Relaxed structures: I41/amd YSi2(101) on C2/c Bi2Se3O10(100)

4 cells of YSi2(101) on 2 of Bi2Se3O10(100), with [010] along [001]; the film is strained by +1.6% and −1.9% in the plane and +0.4% along its normal. The learned potential PET-MAD placed the film on the substrate, for up to three pairs of terminations. DFT then relaxed up to 6 Å on each side of the interface, with the rest of the substrate held and the rest of the film rigid, and the same atoms of each slab alone.

The interface (24 Bi, 120 O, 36 Se, 64 Si and 32 Y atoms), relaxed in r2SCAN+rVV10:
276
Lattice="0 8.0286 0 -14.8337 0 0 0 0 51.84" pbc="T T F"
O -12.103 4.581 6.58
O -4.686 4.581 6.58
O -10.008 6.294 7.103
O -2.591 6.294 7.103
Se -10.785 4.921 7.436
Se -3.368 4.921 7.436
O -9.779 3.587 7.651
O -2.362 3.587 7.651
O -8.781 1.399 8.868
O -1.364 1.399 8.868
Se -14.413 3.93 8.991
Se -6.996 3.93 8.991
Se -8.218 7.856 9.032
Se -0.801 7.856 9.032
O -11.251 4.991 9.116
O -3.834 4.991 9.116
O -14.043 5.569 9.247
O -6.626 5.569 9.247
Bi -10.189 2.897 9.832
Bi -2.772 2.897 9.832
O -13.271 3.025 9.873
O -5.854 3.025 9.873
Bi -12.301 6.809 9.934
Bi -4.884 6.809 9.934
O -9.388 7.113 10.044
O -1.971 7.113 10.044
O -14.353 0.028 10.238
O -6.937 0.028 10.238
O -8.277 3.883 10.206
O -0.86 3.883 10.206
O -11.957 0.779 11.5
O -4.54 0.779 11.5
O -9.436 1.629 11.748
O -2.019 1.629 11.748
O -10.316 4.747 11.679
O -2.9 4.747 11.679
O -12.781 5.735 11.723
O -5.364 5.735 11.723
Bi -13.88 1.98 11.819
Bi -6.463 1.98 11.819
Bi -8.545 6.097 11.885
Bi -1.128 6.097 11.885
O -12.129 3.248 12.5
O -4.712 3.248 12.5
Se -10.63 0.907 12.688
Se -3.213 0.907 12.688
Se -11.681 4.854 12.737
Se -4.264 4.854 12.737
O -10.244 7.267 12.689
O -2.827 7.267 12.689
O -14.746 3.872 13.157
O -7.329 3.872 13.157
O -7.504 7.886 13.157
O -0.087 7.886 13.157
O -13.108 1.313 14.271
O -5.691 1.313 14.271
O -9.143 5.327 14.271
O -1.726 5.327 14.271
Se -8.253 3.958 14.53
Se -0.836 3.958 14.53
Se -13.998 7.972 14.53
Se -6.581 7.972 14.53
O -9.143 2.588 14.789
O -1.726 2.588 14.789
O -13.108 6.603 14.789
O -5.691 6.603 14.789
O -7.504 0.029 15.902
O -0.087 0.029 15.902
O -14.746 4.043 15.902
O -7.329 4.043 15.902
Se -11.679 2.959 16.319
Se -4.262 2.959 16.319
Se -10.572 6.973 16.319
Se -3.155 6.973 16.319
O -10.188 0.603 16.375
O -2.772 0.603 16.375
O -12.062 4.617 16.375
O -4.645 4.617 16.375
Bi -8.496 1.843 17.183
Bi -1.079 1.843 17.183
Bi -13.754 5.857 17.183
Bi -6.337 5.857 17.183
O -12.877 2.198 17.279
O -5.461 2.198 17.279
O -9.373 6.212 17.279
O -1.956 6.212 17.279
O -10.399 3.033 17.533
O -2.982 3.033 17.533
O -11.851 7.047 17.533
O -4.435 7.047 17.533
O -8.143 3.907 18.794
O -0.726 3.907 18.794
O -14.107 7.921 18.794
O -6.691 7.921 18.794
O -9.169 0.728 19.048
O -1.752 0.728 19.048
O -13.082 4.742 19.048
O -5.665 4.742 19.048
Bi -12.205 1.083 19.143
Bi -4.788 1.083 19.143
Bi -10.046 5.097 19.143
Bi -2.629 5.097 19.143
O -13.897 2.323 19.952
O -6.48 2.323 19.952
Se -14.28 3.981 20.008
Se -6.863 3.981 20.008
O -8.354 6.337 19.952
O -0.937 6.337 19.952
Se -7.971 7.996 20.008
Se -0.554 7.996 20.008
O -11.213 2.897 20.424
O -3.796 2.897 20.424
O -11.038 6.911 20.424
O -3.621 6.911 20.424
O -12.851 0.337 21.538
O -5.434 0.337 21.538
O -9.399 4.352 21.538
O -1.982 4.352 21.538
Se -10.289 2.982 21.797
Se -2.872 2.982 21.797
Se -11.961 6.997 21.797
Se -4.545 6.997 21.797
O -9.399 1.613 22.056
O -1.982 1.613 22.056
O -12.851 5.627 22.056
O -5.434 5.627 22.056
O -11.213 3.068 23.169
O -3.796 3.068 23.169
O -11.038 7.082 23.169
O -3.621 7.082 23.169
Se -6.736 1.846 23.548
O -6.441 3.526 23.521
Se -14.427 2.018 23.589
Se -8.018 5.886 23.637
Se -0.547 6.084 23.637
O -13.868 3.618 23.657
O -8.345 7.565 23.728
O -1.026 7.623 24.06
O -13.192 1.095 24.399
O -5.518 1.154 24.407
Bi -12.103 4.832 24.394
Bi -4.822 4.847 24.361
Bi -9.922 0.764 24.524
O -1.627 5.049 24.498
O -9.235 5.083 24.527
Bi -3.136 0.76 24.768
O -8.074 2.051 24.822
O -14.057 6.032 24.824
O -0.717 2.096 24.913
O -6.798 5.808 24.871
O -3.716 6.826 25.827
O -3.018 3.304 26.03
Bi -13.854 0.023 26.148
O -10.272 2.971 26.076
O -5.512 3.743 26.247
Bi -8.132 3.796 26.206
Bi -0.987 3.998 26.245
O -12.784 3.725 26.284
O -9.549 7.516 26.349
O -12.039 6.676 26.397
O -1.792 0.178 26.728
O -4.385 1.31 26.833
O -12.038 1.276 26.913
Se -11.605 2.889 27.185
Se -4.312 2.92 27.189
Se -2.885 7.026 27.324
O -1.914 5.631 27.481
Se -10.738 7.139 27.501
O -7.246 2.001 27.57
O -14.523 1.543 28.125
O -10.208 5.607 28.053
O -8.743 3.665 28.79
O -2.185 2.385 28.876
Se -7.779 2.26 29.12
Se -0.926 1.339 29.152
O -8.989 1.067 29.322
Bi -6.03 6.8 29.28
O -1.366 7.798 29.485
Y -10.009 4.817 30.186
Si -4.882 0.923 30.589
Si -12.253 2.982 30.64
Si -4.793 4.79 30.558
Si -12.315 6.936 30.609
O -0.508 1.914 30.678
Y -10.149 0.96 31.13
Y -2.757 6.97 31.134
Y -2.695 2.842 31.19
O -8.865 3.147 31.517
Y -13.822 0.981 32.201
Y -6.453 2.916 32.174
Y -13.78 4.957 32.246
Y -6.433 6.912 32.373
Si -4.287 0.882 32.828
Si -11.636 3.002 32.84
Si -4.234 4.93 32.822
Si -11.611 6.903 32.781
Si -9.29 3.032 33.163
Si -1.877 4.939 33.231
Si -9.314 6.908 33.163
Si -1.987 0.899 33.386
Si -0.725 6.96 33.624
Si -8.276 0.958 33.749
Si -0.765 2.908 33.718
Si -8.166 4.976 33.868
Si -5.993 0.938 34.426
Si -13.334 2.938 34.407
Si -5.916 4.884 34.416
Si -13.314 6.962 34.396
Y -10.993 0.912 35.037
Y -3.552 2.919 35.013
Y -3.545 6.923 35.026
Y -10.965 4.939 35.052
Y -0.182 0.914 35.937
Y -0.178 4.946 35.912
Y -7.555 2.926 36.022
Y -7.584 6.959 35.98
Si -5.185 0.899 36.603
Si -12.602 2.906 36.603
Si -5.185 4.913 36.603
Si -12.602 6.92 36.603
Si -2.907 0.928 37.239
Si -10.324 2.935 37.239
Si -2.907 4.942 37.239
Si -10.324 6.949 37.239
Si -9.161 0.923 37.562
Si -1.744 2.93 37.562
Si -9.161 4.938 37.562
Si -1.744 6.945 37.562
Si -6.886 0.949 38.199
Si -14.303 2.956 38.199
Si -6.886 4.963 38.199
Si -14.303 6.97 38.199
Y -11.976 0.917 38.84
Y -4.559 2.924 38.84
Y -11.976 4.931 38.84
Y -4.559 6.938 38.84
Y -1.104 0.93 39.795
Y -8.521 2.937 39.795
Y -1.104 4.945 39.795
Y -8.521 6.952 39.795
Si -6.216 0.916 40.426
Si -13.633 2.923 40.426
Si -6.216 4.931 40.426
Si -13.633 6.938 40.426
Si -3.946 0.925 41.084
Si -11.363 2.932 41.084
Si -3.946 4.939 41.084
Si -11.363 6.946 41.084
Si -10.191 0.925 41.388
Si -2.774 2.932 41.388
Si -10.191 4.939 41.388
Si -2.774 6.947 41.388
Si -7.924 0.927 42.044
Si -0.507 2.935 42.044
Si -7.924 4.942 42.044
Si -0.507 6.949 42.044
Y -13.14 0.924 42.619
Y -5.723 2.931 42.619
Y -13.14 4.938 42.619
Y -5.723 6.945 42.619
Y -2.217 0.924 43.658
Y -9.634 2.931 43.658
Y -2.217 4.938 43.658
Y -9.634 6.945 43.658
Si -7.458 0.918 44.33
Si -0.041 2.925 44.33
Si -7.458 4.933 44.33
Si -0.041 6.94 44.33
Si -5.141 0.927 44.833
Si -12.558 2.934 44.833
Si -5.141 4.941 44.833
Si -12.558 6.949 44.833
Si -11.382 0.929 45.209
Si -3.965 2.936 45.209
Si -11.382 4.943 45.209
Si -3.965 6.95 45.209

The strained slab of I41/amd YSi2(101) alone (64 Si and 32 Y atoms), relaxed in r2SCAN+rVV10:
96
Lattice="0 8.0286 0 -14.8337 0 0 0 0 28" pbc="T T F"
Si -4.643 0.721 6.726
Si -12.06 2.728 6.726
Si -4.643 4.736 6.726
Si -12.06 6.743 6.726
Y -10.019 0.72 7.407
Y -2.602 2.727 7.407
Y -10.019 4.734 7.407
Y -2.602 6.742 7.407
Y -13.556 0.722 8.355
Y -6.139 2.729 8.355
Y -13.556 4.736 8.355
Y -6.139 6.743 8.355
Si -4.005 0.719 8.954
Si -11.422 2.726 8.954
Si -4.005 4.733 8.954
Si -11.422 6.74 8.954
Si -1.686 0.72 9.366
Si -9.102 2.727 9.366
Si -1.686 4.734 9.366
Si -9.102 6.742 9.366
Si -7.973 0.721 9.767
Si -0.556 2.728 9.767
Si -7.973 4.735 9.767
Si -0.556 6.742 9.767
Si -5.72 0.726 10.506
Si -13.136 2.733 10.506
Si -5.72 4.74 10.506
Si -13.136 6.747 10.506
Y -10.723 0.717 11.107
Y -3.306 2.724 11.107
Y -10.723 4.731 11.107
Y -3.306 6.738 11.107
Y -14.801 0.726 12
Y -7.384 2.733 12
Y -14.801 4.74 12
Y -7.384 6.747 12
Si -4.948 0.7 12.688
Si -12.365 2.707 12.688
Si -4.948 4.714 12.688
Si -12.365 6.721 12.688
Si -2.67 0.729 13.325
Si -10.087 2.736 13.325
Si -2.67 4.743 13.325
Si -10.087 6.75 13.325
Si -8.924 0.724 13.647
Si -1.507 2.731 13.647
Si -8.924 4.738 13.647
Si -1.507 6.745 13.647
Si -6.649 0.749 14.285
Si -14.065 2.756 14.285
Si -6.649 4.764 14.285
Si -14.065 6.771 14.285
Y -11.739 0.717 14.926
Y -4.322 2.724 14.926
Y -11.739 4.732 14.926
Y -4.322 6.739 14.926
Y -0.867 0.731 15.881
Y -8.283 2.738 15.881
Y -0.867 4.745 15.881
Y -8.283 6.752 15.881
Si -5.979 0.717 16.512
Si -13.396 2.724 16.512
Si -5.979 4.731 16.512
Si -13.396 6.738 16.512
Si -3.709 0.725 17.17
Si -11.126 2.732 17.17
Si -3.709 4.74 17.17
Si -11.126 6.747 17.17
Si -9.954 0.726 17.473
Si -2.537 2.733 17.473
Si -9.954 4.74 17.473
Si -2.537 6.747 17.473
Si -7.687 0.728 18.129
Si -0.27 2.735 18.129
Si -7.687 4.742 18.129
Si -0.27 6.75 18.129
Y -12.903 0.724 18.704
Y -5.486 2.732 18.704
Y -12.903 4.739 18.704
Y -5.486 6.746 18.704
Y -1.98 0.725 19.743
Y -9.396 2.732 19.743
Y -1.98 4.739 19.743
Y -9.396 6.746 19.743
Si -7.221 0.719 20.415
Si -14.637 2.726 20.415
Si -7.221 4.733 20.415
Si -14.637 6.74 20.415
Si -4.904 0.728 20.919
Si -12.321 2.735 20.919
Si -4.904 4.742 20.919
Si -12.321 6.749 20.919
Si -11.145 0.729 21.294
Si -3.728 2.736 21.294
Si -11.145 4.744 21.294
Si -3.728 6.751 21.294

The interface (24 Bi, 120 O, 36 Se, 64 Si and 32 Y atoms), relaxed in r2SCAN+rVV10:
276
Lattice="0 8.0286 0 -14.8337 0 0 0 0 53.76" pbc="T T F"
O -12.103 4.581 7.35
O -4.686 4.581 7.35
O -10.008 6.294 7.873
O -2.591 6.294 7.873
Se -10.785 4.921 8.207
Se -3.368 4.921 8.207
O -9.779 3.587 8.421
O -2.362 3.587 8.421
O -8.781 1.399 9.638
O -1.364 1.399 9.638
Se -14.413 3.93 9.762
Se -6.996 3.93 9.762
Se -8.218 7.856 9.803
Se -0.801 7.856 9.803
O -11.251 4.991 9.886
O -3.834 4.991 9.886
O -14.043 5.569 10.017
O -6.626 5.569 10.017
Bi -10.189 2.897 10.602
Bi -2.772 2.897 10.602
O -13.271 3.025 10.643
O -5.854 3.025 10.643
Bi -12.301 6.809 10.704
Bi -4.884 6.809 10.704
O -9.388 7.113 10.814
O -1.971 7.113 10.814
O -14.353 0.028 11.008
O -6.937 0.028 11.008
O -8.277 3.883 10.977
O -0.86 3.883 10.977
O -11.957 0.779 12.271
O -4.54 0.779 12.271
O -10.316 4.747 12.449
O -2.9 4.747 12.449
O -9.436 1.629 12.518
O -2.019 1.629 12.518
O -12.781 5.735 12.494
O -5.364 5.735 12.494
Bi -13.88 1.98 12.589
Bi -6.463 1.98 12.589
Bi -8.545 6.097 12.655
Bi -1.128 6.097 12.655
O -12.129 3.248 13.27
O -4.712 3.248 13.27
Se -10.63 0.907 13.459
Se -3.213 0.907 13.459
Se -11.681 4.854 13.507
Se -4.264 4.854 13.507
O -10.244 7.267 13.459
O -2.827 7.267 13.459
O -14.746 3.872 13.927
O -7.329 3.872 13.927
O -7.504 7.886 13.927
O -0.087 7.886 13.927
O -13.108 1.313 15.041
O -5.691 1.313 15.041
O -9.143 5.327 15.041
O -1.726 5.327 15.041
Se -8.253 3.958 15.3
Se -0.836 3.958 15.3
Se -13.998 7.972 15.3
Se -6.581 7.972 15.3
O -9.143 2.588 15.559
O -1.726 2.588 15.559
O -13.108 6.603 15.559
O -5.691 6.603 15.559
O -7.504 0.029 16.672
O -0.087 0.029 16.672
O -14.746 4.043 16.672
O -7.329 4.043 16.672
O -10.188 0.603 17.145
O -2.772 0.603 17.145
Se -11.679 2.959 17.089
Se -4.262 2.959 17.089
O -12.062 4.617 17.145
O -4.645 4.617 17.145
Se -10.572 6.973 17.089
Se -3.155 6.973 17.089
Bi -8.496 1.843 17.953
Bi -1.079 1.843 17.953
O -12.877 2.198 18.049
O -5.461 2.198 18.049
Bi -13.754 5.857 17.953
Bi -6.337 5.857 17.953
O -9.373 6.212 18.049
O -1.956 6.212 18.049
O -10.399 3.033 18.303
O -2.982 3.033 18.303
O -11.851 7.047 18.303
O -4.435 7.047 18.303
O -8.143 3.907 19.564
O -0.726 3.907 19.564
O -14.107 7.921 19.564
O -6.691 7.921 19.564
O -9.169 0.728 19.818
O -1.752 0.728 19.818
O -13.082 4.742 19.818
O -5.665 4.742 19.818
Bi -12.205 1.083 19.914
Bi -4.788 1.083 19.914
Bi -10.046 5.097 19.914
Bi -2.629 5.097 19.914
O -13.897 2.323 20.722
O -6.48 2.323 20.722
O -8.354 6.337 20.722
O -0.937 6.337 20.722
Se -14.28 3.981 20.778
Se -6.863 3.981 20.778
Se -7.971 7.996 20.778
Se -0.554 7.996 20.778
O -11.213 2.897 21.195
O -3.796 2.897 21.195
O -11.038 6.911 21.195
O -3.621 6.911 21.195
O -12.851 0.337 22.308
O -5.434 0.337 22.308
O -9.399 4.352 22.308
O -1.982 4.352 22.308
Se -10.289 2.982 22.567
Se -2.872 2.982 22.567
Se -11.961 6.997 22.567
Se -4.545 6.997 22.567
O -9.399 1.613 22.826
O -1.982 1.613 22.826
O -12.851 5.627 22.826
O -5.434 5.627 22.826
O -11.213 3.068 23.94
O -3.796 3.068 23.94
O -11.038 7.082 23.94
O -3.621 7.082 23.94
Se -14.262 2.088 24.275
Se -6.836 2.127 24.396
Se -0.438 6.002 24.372
Se -7.897 6.083 24.386
O -0.915 7.628 24.371
O -8.299 7.749 24.405
O -13.859 3.694 24.672
O -6.458 3.743 24.745
Bi -10.006 0.843 25.2
O -13.196 1.123 25.196
Bi -2.591 0.796 25.257
O -8.319 2.291 25.293
Bi -12.012 4.9 25.287
Bi -4.71 5.066 25.325
O -1.627 5.181 25.305
O -9.124 5.338 25.275
O -0.791 2.137 25.438
O -5.873 1.244 25.504
O -13.993 6.13 25.607
O -6.626 6.188 25.618
O -10.249 3.218 26.788
O -2.845 2.885 26.933
O -11.633 6.775 26.904
O -4.177 6.823 26.88
Bi -0.903 3.939 27.006
O -1.736 7.656 27.005
Bi -13.573 0.037 27.071
Bi -8.173 4.036 27.095
O -9.194 7.797 27.08
O -12.693 3.83 27.256
O -5.211 3.979 27.309
Bi -6.584 0.515 27.458
O -11.75 1.323 27.471
O -7.614 2.189 27.911
Se -11.463 2.92 27.997
Se -2.908 6.919 28.027
O -4.655 1.451 28.11
O -0.304 1.673 28.091
Se -10.345 7.034 28.114
Se -4.093 3.053 28.19
O -2.312 5.328 28.169
O -9.732 5.508 28.33
Se -0.003 1.4 29.72
O -13.227 1.2 29.799
O -0.814 0.041 30.238
O -8.01 4.078 30.323
O -7.815 1.316 30.448
O -0.65 2.761 30.399
Se -6.866 2.773 30.509
O -4.44 2.963 32.005
Y -8.197 4.876 32.41
Y -0.72 7.128 32.408
Y -8.171 0.9 32.546
Y -0.626 3.015 32.623
Si -5.919 2.926 32.913
Si -13.464 5.09 32.866
Si -6.059 6.901 32.889
Si -13.43 0.991 32.968
Si -3.711 7.018 33.342
Si -3.55 2.998 33.437
Si -11.185 4.967 33.428
Si -11.147 0.914 33.477
Si -2.459 5.037 33.804
Si -9.918 6.932 33.838
Si -2.477 0.973 33.894
Si -10.016 2.949 33.886
Si -7.783 2.948 34.548
Si -0.242 5.046 34.632
Si -7.67 6.904 34.636
Si -0.24 0.974 34.661
Y -5.375 0.956 35.165
Y -5.35 4.931 35.162
Y -12.817 7.002 35.238
Y -12.801 2.986 35.255
Y -9.378 0.936 36.203
Y -9.387 4.949 36.2
Y -1.938 6.995 36.182
Y -1.869 2.968 36.269
Si -7.025 2.96 36.786
Si -6.998 6.966 36.848
Si -14.398 0.957 36.873
Si -14.405 5.002 36.855
Si -4.74 2.962 37.395
Si -4.721 6.977 37.4
Si -12.127 0.952 37.458
Si -12.133 4.98 37.451
Si -3.57 0.957 37.757
Si -10.987 2.964 37.757
Si -3.57 4.972 37.757
Si -10.987 6.979 37.757
Si -1.294 0.932 38.395
Si -8.711 2.939 38.395
Si -1.294 4.946 38.395
Si -8.711 6.953 38.395
Y -6.385 0.964 39.035
Y -13.802 2.971 39.035
Y -6.385 4.978 39.035
Y -13.802 6.985 39.035
Y -10.346 0.95 39.991
Y -2.929 2.957 39.991
Y -10.346 4.965 39.991
Y -2.929 6.972 39.991
Si -0.608 0.982 40.629
Si -8.024 2.989 40.629
Si -0.608 4.996 40.629
Si -8.024 7.003 40.629
Si -13.163 0.953 41.265
Si -5.746 2.96 41.265
Si -13.163 4.967 41.265
Si -5.746 6.974 41.265
Si -4.584 0.957 41.588
Si -12.001 2.964 41.588
Si -4.584 4.972 41.588
Si -12.001 6.979 41.588
Si -2.327 0.95 42.18
Si -9.743 2.957 42.18
Si -2.327 4.965 42.18
Si -9.743 6.972 42.18
Y -7.39 0.964 42.831
Y -14.807 2.972 42.831
Y -7.39 4.979 42.831
Y -14.807 6.986 42.831
Y -11.416 0.957 43.84
Y -3.999 2.964 43.84
Y -11.416 4.971 43.84
Y -3.999 6.978 43.84
Si -1.671 0.964 44.383
Si -9.088 2.972 44.383
Si -1.671 4.979 44.383
Si -9.088 6.986 44.383
Si -14.202 0.959 45.154
Si -6.785 2.966 45.154
Si -14.202 4.973 45.154
Si -6.785 6.98 45.154
Si -5.6 0.96 45.595
Si -13.017 2.967 45.595
Si -5.6 4.974 45.595
Si -13.017 6.981 45.595
Si -3.273 0.962 46.142
Si -10.69 2.969 46.142
Si -3.273 4.976 46.142
Si -10.69 6.983 46.142
Y -8.597 0.964 46.361
Y -1.18 2.971 46.361
Y -8.597 4.978 46.361
Y -1.18 6.985 46.361

The strained slab of I41/amd YSi2(101) alone (64 Si and 32 Y atoms), relaxed in r2SCAN+rVV10:
96
Lattice="0 8.0286 0 -14.8337 0 0 0 0 26.88" pbc="T T F"
Y -8.194 0.918 6.59
Y -0.777 2.925 6.59
Y -8.194 4.931 6.59
Y -0.776 6.939 6.59
Si -13.531 0.919 6.833
Si -6.114 2.927 6.833
Si -13.531 4.933 6.833
Si -6.114 6.941 6.833
Si -11.206 0.918 7.372
Si -3.789 2.925 7.372
Si -11.206 4.932 7.372
Si -3.79 6.939 7.372
Si -2.575 0.916 7.753
Si -9.992 2.924 7.754
Si -2.575 4.931 7.754
Si -9.992 6.938 7.754
Si -0.317 0.917 8.581
Si -7.734 2.924 8.581
Si -0.317 4.931 8.581
Si -7.734 6.938 8.58
Y -5.402 0.92 9.144
Y -12.818 2.927 9.145
Y -5.402 4.934 9.145
Y -12.819 6.941 9.145
Y -9.418 0.914 10.093
Y -2.001 2.921 10.093
Y -9.418 4.928 10.094
Y -2.001 6.936 10.093
Si -14.454 0.924 10.779
Si -7.037 2.931 10.779
Si -14.454 4.938 10.779
Si -7.037 6.945 10.779
Si -12.188 0.92 11.361
Si -4.771 2.928 11.361
Si -12.188 4.935 11.361
Si -4.771 6.942 11.361
Si -3.631 0.92 11.682
Si -11.048 2.928 11.682
Si -3.631 4.935 11.682
Si -11.048 6.942 11.682
Si -1.356 0.895 12.319
Si -8.773 2.902 12.319
Si -1.356 4.91 12.319
Si -8.773 6.917 12.319
Y -6.446 0.927 12.96
Y -13.863 2.934 12.96
Y -6.446 4.941 12.96
Y -13.863 6.949 12.96
Y -10.408 0.913 13.916
Y -2.991 2.921 13.916
Y -10.408 4.928 13.916
Y -2.991 6.935 13.916
Si -0.669 0.945 14.554
Si -8.086 2.952 14.554
Si -0.669 4.959 14.554
Si -8.086 6.966 14.554
Si -13.225 0.916 15.19
Si -5.808 2.923 15.19
Si -13.225 4.93 15.19
Si -5.808 6.937 15.19
Si -4.645 0.92 15.513
Si -12.062 2.928 15.513
Si -4.645 4.935 15.513
Si -12.062 6.942 15.513
Si -2.388 0.913 16.105
Si -9.805 2.921 16.105
Si -2.388 4.928 16.105
Si -9.805 6.935 16.105
Y -7.452 0.928 16.755
Y -0.035 2.935 16.755
Y -7.452 4.942 16.755
Y -0.035 6.949 16.755
Y -11.478 0.92 17.765
Y -4.061 2.927 17.765
Y -11.478 4.934 17.765
Y -4.061 6.941 17.765
Si -1.733 0.928 18.308
Si -9.15 2.935 18.308
Si -1.733 4.942 18.308
Si -9.15 6.949 18.308
Si -14.264 0.922 19.079
Si -6.847 2.929 19.079
Si -14.264 4.936 19.079
Si -6.847 6.943 19.079
Si -5.662 0.923 19.52
Si -13.079 2.93 19.52
Si -5.662 4.937 19.52
Si -13.079 6.945 19.52
Si -3.335 0.925 20.067
Si -10.752 2.932 20.067
Si -3.335 4.939 20.067
Si -10.752 6.947 20.067
Y -8.659 0.927 20.286
Y -1.242 2.934 20.286
Y -8.659 4.941 20.286
Y -1.242 6.948 20.286
